Relaxed structures: P4/nmm PbClF(001) on C2/m As2Te3(100)

5 cells of PbClF(001) on 2 of As2Te3(100), with [100] along [010]; the film is strained by −1.6% and −1.9% in the plane and +2.5% along its normal. The learned potential PET-MAD placed the film on the substrate, for up to three pairs of terminations. DFT then relaxed up to 6 Å on each side of the interface, with the rest of the substrate held and the rest of the film rigid, and the same atoms of each slab alone.

The interface (32 As, 30 Cl, 30 F, 30 Pb and 48 Te atoms), relaxed in r2SCAN+rVV10:
170
Lattice="4.0217 0 0 0 20.045 0 0 0 64" pbc="T T F"
Te 2.009 5.13 6.514
Te 2.009 15.152 6.514
As 4.021 6.503 7.713
As 4.021 16.526 7.713
Te 4.013 1.828 7.928
Te 4.013 11.85 7.928
As 2.002 3.485 9.053
As 2.002 13.507 9.053
Te 2.004 8.779 9.361
Te 2.004 18.802 9.361
Te 4.019 5.363 10.078
Te 4.019 15.385 10.078
As 4.012 0.605 10.389
As 4.012 10.628 10.389
Te 2.004 2.265 11.508
Te 2.004 12.288 11.508
As 2.011 7.554 11.684
As 2.011 17.576 11.684
Te 0 8.959 12.891
Te 0 18.982 12.891
Te 0 4.615 13.883
Te 0 14.637 13.883
As 2.011 6.02 15.09
As 2.011 16.042 15.09
Te 2.011 1.298 15.265
Te 2.011 11.32 15.265
As 0 2.949 16.375
As 0 12.971 16.375
Te 0 8.182 16.644
Te 0 18.204 16.644
Te 2.011 4.8 17.432
Te 2.011 14.823 17.432
As 2.011 0.011 17.702
As 2.011 10.034 17.702
Te 0 1.662 18.811
Te 0 11.685 18.811
As 0 6.962 18.987
As 0 16.985 18.987
Te 2.011 8.367 20.194
Te 2.011 18.39 20.194
Te 2.011 4.023 21.185
Te 2.011 14.046 21.185
As 0 5.428 22.392
As 0 15.45 22.392
Te 0 0.706 22.568
Te 0 10.728 22.568
As 2.011 2.357 23.677
As 2.011 12.379 23.677
Te 2.011 7.59 23.947
Te 2.011 17.612 23.947
Te 0 4.208 24.735
Te 0 14.231 24.735
As 0 9.442 25.005
As 0 19.464 25.005
Te 2.011 1.07 26.114
Te 2.011 11.093 26.114
As 2.011 6.37 26.289
As 2.011 16.393 26.289
Te 0 7.775 27.497
Te 0 17.798 27.497
Te 0 3.431 28.488
Te 0 13.454 28.488
As 2.012 4.832 29.696
As 2.011 14.827 29.727
Te 2.015 0.154 29.808
Te 2.014 10.114 29.942
As 0.004 1.786 30.943
As 0.002 11.786 31.063
Te 0.004 6.99 31.285
Te 0.005 17.082 31.335
Te 2.015 3.574 32.011
Te 2.014 13.628 32.072
As 2.015 8.849 32.334
As 2.017 18.991 32.272
Te 0.005 0.566 33.418
Te 0.004 10.505 33.47
As 0.008 5.715 33.592
As 0.008 16.059 33.737
Te 2.02 7.045 34.83
Te 2.02 17.546 34.797
Cl 0.022 4.013 37.291
Cl 0.018 20.014 37.343
Cl 0.019 12.038 37.351
Cl 0.019 8.111 37.484
Cl 0.017 15.954 37.473
Pb 2.032 6.004 38.43
Pb 2.03 1.997 38.48
Pb 2.03 10.067 38.542
Pb 2.028 18.023 38.497
Pb 2.029 13.999 38.554
F 2.031 0.012 39.988
F 0.018 2.004 39.964
F 2.028 3.99 39.967
F 0.021 5.99 39.971
F 2.027 8.016 40.007
F 0.019 10.044 40.038
F 2.031 16.03 40.032
F 0.015 18.044 40.002
F 2.03 12.024 40.052
F 0.017 14.011 40.053
Pb 0.02 0.002 41.512
Pb 0.018 4.015 41.492
Pb 0.018 8.005 41.489
Pb 0.02 16.034 41.528
Pb 0.019 12.018 41.581
Cl 2.03 2.002 42.601
Cl 2.03 6.011 42.601
Cl 2.03 10.02 42.601
Cl 2.03 14.029 42.601
Cl 2.03 18.038 42.601
Cl 0.02 4.006 44.778
Cl 0.02 8.015 44.778
Cl 0.02 12.024 44.778
Cl 0.02 16.033 44.778
Cl 0.02 20.042 44.778
Pb 2.031 2.002 45.861
Pb 2.031 6.011 45.861
Pb 2.031 10.02 45.861
Pb 2.031 14.029 45.861
Pb 2.031 18.038 45.861
F 0.019 2.002 47.374
F 2.031 4.006 47.379
F 0.019 6.011 47.374
F 2.031 8.015 47.379
F 0.019 10.02 47.374
F 2.031 12.024 47.379
F 0.019 14.029 47.374
F 2.031 16.033 47.379
F 0.019 18.038 47.374
F 2.031 20.042 47.379
Pb 0.02 4.006 48.892
Pb 0.02 8.015 48.892
Pb 0.02 12.024 48.892
Pb 0.02 16.033 48.892
Pb 0.02 20.042 48.892
Cl 2.03 2.002 49.977
Cl 2.03 6.011 49.977
Cl 2.03 10.02 49.977
Cl 2.03 14.029 49.977
Cl 2.03 18.038 49.977
Cl 0.02 4.006 52.154
Cl 0.02 8.015 52.154
Cl 0.02 12.024 52.154
Cl 0.02 16.033 52.154
Cl 0.02 20.042 52.154
Pb 2.032 2.003 53.258
Pb 2.032 6.012 53.258
Pb 2.032 10.021 53.258
Pb 2.032 14.03 53.258
Pb 2.032 18.039 53.258
F 2.032 0 54.775
F 0.023 2.006 54.778
F 2.032 4.009 54.775
F 0.023 6.016 54.778
F 2.032 8.018 54.775
F 0.023 10.024 54.778
F 2.032 12.027 54.775
F 0.023 14.034 54.778
F 2.032 16.036 54.775
F 0.023 18.043 54.778
Pb 0.022 4 56.304
Pb 0.022 8.009 56.304
Pb 0.022 12.018 56.304
Pb 0.022 16.027 56.304
Pb 0.022 20.036 56.304
Cl 2.043 1.999 57.441
Cl 2.043 6.008 57.441
Cl 2.043 10.017 57.441
Cl 2.043 14.026 57.441
Cl 2.043 18.035 57.441

The strained slab of P4/nmm PbClF(001) alone (30 Cl, 30 F and 30 Pb atoms), relaxed in r2SCAN+rVV10:
90
Lattice="4.0217 0 0 0 20.045 0 0 0 33.6" pbc="T T F"
Cl 0.022 4.006 6.791
Cl 0.027 8.02 6.795
Cl 0.026 12.025 6.791
Cl 0.024 16.032 6.79
Cl 0.024 20.039 6.793
Pb 2.033 2.001 7.909
Pb 2.034 6.01 7.909
Pb 2.037 10.022 7.915
Pb 2.036 14.028 7.913
Pb 2.033 18.034 7.911
F 0.023 2.003 9.419
F 2.034 4.006 9.419
F 0.022 6.009 9.418
F 2.034 8.015 9.423
F 0.025 10.023 9.423
F 2.035 12.025 9.424
F 0.026 14.029 9.42
F 2.034 16.032 9.423
F 0.021 18.034 9.419
F 2.033 20.041 9.421
Pb 0.023 4.005 10.929
Pb 0.023 8.014 10.931
Pb 0.024 12.025 10.934
Pb 0.023 16.033 10.933
Pb 0.022 20.041 10.929
Cl 2.033 2.001 12.019
Cl 2.033 6.01 12.019
Cl 2.033 10.019 12.019
Cl 2.033 14.028 12.019
Cl 2.033 18.037 12.019
Cl 0.023 4.005 14.195
Cl 0.023 8.014 14.195
Cl 0.023 12.023 14.195
Cl 0.023 16.032 14.195
Cl 0.023 20.041 14.195
Pb 2.034 2.001 15.279
Pb 2.034 6.01 15.279
Pb 2.034 10.019 15.279
Pb 2.034 14.028 15.279
Pb 2.034 18.037 15.279
F 0.022 2.001 16.792
F 2.034 4.006 16.796
F 0.022 6.01 16.792
F 2.034 8.015 16.796
F 0.022 10.019 16.792
F 2.034 12.024 16.796
F 0.022 14.028 16.792
F 2.034 16.033 16.796
F 0.022 18.037 16.792
F 2.034 20.042 16.796
Pb 0.023 4.006 18.31
Pb 0.023 8.015 18.31
Pb 0.023 12.024 18.31
Pb 0.023 16.033 18.31
Pb 0.023 20.042 18.31
Cl 2.033 2.001 19.395
Cl 2.033 6.01 19.395
Cl 2.033 10.019 19.395
Cl 2.033 14.028 19.395
Cl 2.033 18.037 19.395
Cl 0.023 4.005 21.572
Cl 0.023 8.014 21.572
Cl 0.023 12.023 21.572
Cl 0.023 16.032 21.572
Cl 0.023 20.041 21.572
Pb 2.035 2.003 22.676
Pb 2.035 6.012 22.676
Pb 2.035 10.021 22.676
Pb 2.035 14.03 22.676
Pb 2.035 18.039 22.676
F 2.035 -0.001 24.192
F 0.026 2.006 24.196
F 2.035 4.008 24.192
F 0.026 6.015 24.196
F 2.035 8.017 24.192
F 0.026 10.024 24.196
F 2.035 12.026 24.192
F 0.026 14.033 24.196
F 2.035 16.035 24.192
F 0.026 18.042 24.196
Pb 0.025 3.999 25.721
Pb 0.025 8.008 25.721
Pb 0.025 12.017 25.721
Pb 0.025 16.026 25.721
Pb 0.025 20.035 25.721
Cl 2.046 1.998 26.859
Cl 2.046 6.007 26.859
Cl 2.046 10.016 26.859
Cl 2.046 14.025 26.859
Cl 2.046 18.034 26.859
